Relaxed surfaces of FePd2 (P-3m1)

Miller indices refer to the conventional cell with roughly a = 2.7 Å, c = 6.5 Å. A slab's termination, or an adsorbate's site, needn't be the most stable one. Unless it was free, the lattice is the bulk crystal's, which may come from another functional.

A (0001) slab with H added as an adsorbate (8 Fe, 1 H and 16 Pd atoms, net moment 30.3 μB), relaxed in RPBE with the first 16 atoms held:
25
Lattice="5.5753 0 0 -2.7876 4.8283 0 0 0 25.1512" pbc="T T F"
Pd 1.394 0.805 5.904
Pd 4.181 0.805 5.904
Pd 0 3.219 5.904
Pd 2.788 3.219 5.904
Fe 0 0 8.001
Fe 2.788 0 8.001
Fe -1.394 2.414 8.001
Fe 1.394 2.414 8.001
Pd 0 1.609 10.119
Pd 2.788 1.609 10.119
Pd -1.394 4.024 10.119
Pd 1.394 4.024 10.119
Pd 1.394 0.805 12.532
Pd 4.181 0.805 12.532
Pd 0 3.219 12.532
Pd 2.788 3.219 12.532
Fe -1.338 2.446 14.646
Fe 1.338 2.446 14.646
Fe 0 4.764 14.646
Fe 0 0 14.668
Pd 2.788 1.609 16.682
Pd 0 1.633 16.801
Pd -1.373 4.012 16.801
Pd 1.373 4.012 16.801
H 0 0 17.582

A (0001) slab with H added as an adsorbate (8 Fe, 1 H and 16 Pd atoms, net moment 30.3 μB), relaxed in RPBE with the first 16 atoms held:
25
Lattice="5.5753 0 0 -2.7876 4.8283 0 0 0 25.1512" pbc="T T F"
Pd 1.394 0.805 5.904
Pd 4.181 0.805 5.904
Pd 0 3.219 5.904
Pd 2.788 3.219 5.904
Fe 0 0 8.001
Fe 2.788 0 8.001
Fe -1.394 2.414 8.001
Fe 1.394 2.414 8.001
Pd 0 1.609 10.119
Pd 2.788 1.609 10.119
Pd -1.394 4.024 10.119
Pd 1.394 4.024 10.119
Pd 1.394 0.805 12.532
Pd 4.181 0.805 12.532
Pd 0 3.219 12.532
Pd 2.788 3.219 12.532
Fe -1.394 2.414 14.626
Fe 0.059 0.034 14.667
Fe 2.729 0.034 14.667
Fe 1.394 2.346 14.667
Pd 1.394 4.024 16.699
Pd -0.02 1.621 16.802
Pd 2.807 1.621 16.802
Pd -1.394 4.001 16.802
H 1.394 0.805 17.598

A (0001) slab (8 Fe and 16 Pd atoms, net moment 30.6 μB), relaxed in RPBE with the first 16 atoms held:
24
Lattice="5.5753 0 0 -2.7876 4.8283 0 0 0 25.1512" pbc="T T F"
Pd 1.394 0.805 5.904
Pd 4.181 0.805 5.904
Pd 0 3.219 5.904
Pd 2.788 3.219 5.904
Fe 0 0 8.001
Fe 2.788 0 8.001
Fe -1.394 2.414 8.001
Fe 1.394 2.414 8.001
Pd 0 1.609 10.119
Pd 2.788 1.609 10.119
Pd -1.394 4.024 10.119
Pd 1.394 4.024 10.119
Pd 1.394 0.805 12.532
Pd 4.181 0.805 12.532
Pd 0 3.219 12.532
Pd 2.788 3.219 12.532
Fe 0 0 14.653
Fe -1.36 2.434 14.654
Fe 1.36 2.434 14.654
Fe 0 4.79 14.654
Pd 2.788 1.609 16.724
Pd 0 1.608 16.76
Pd -1.395 4.024 16.76
Pd 1.395 4.024 16.76
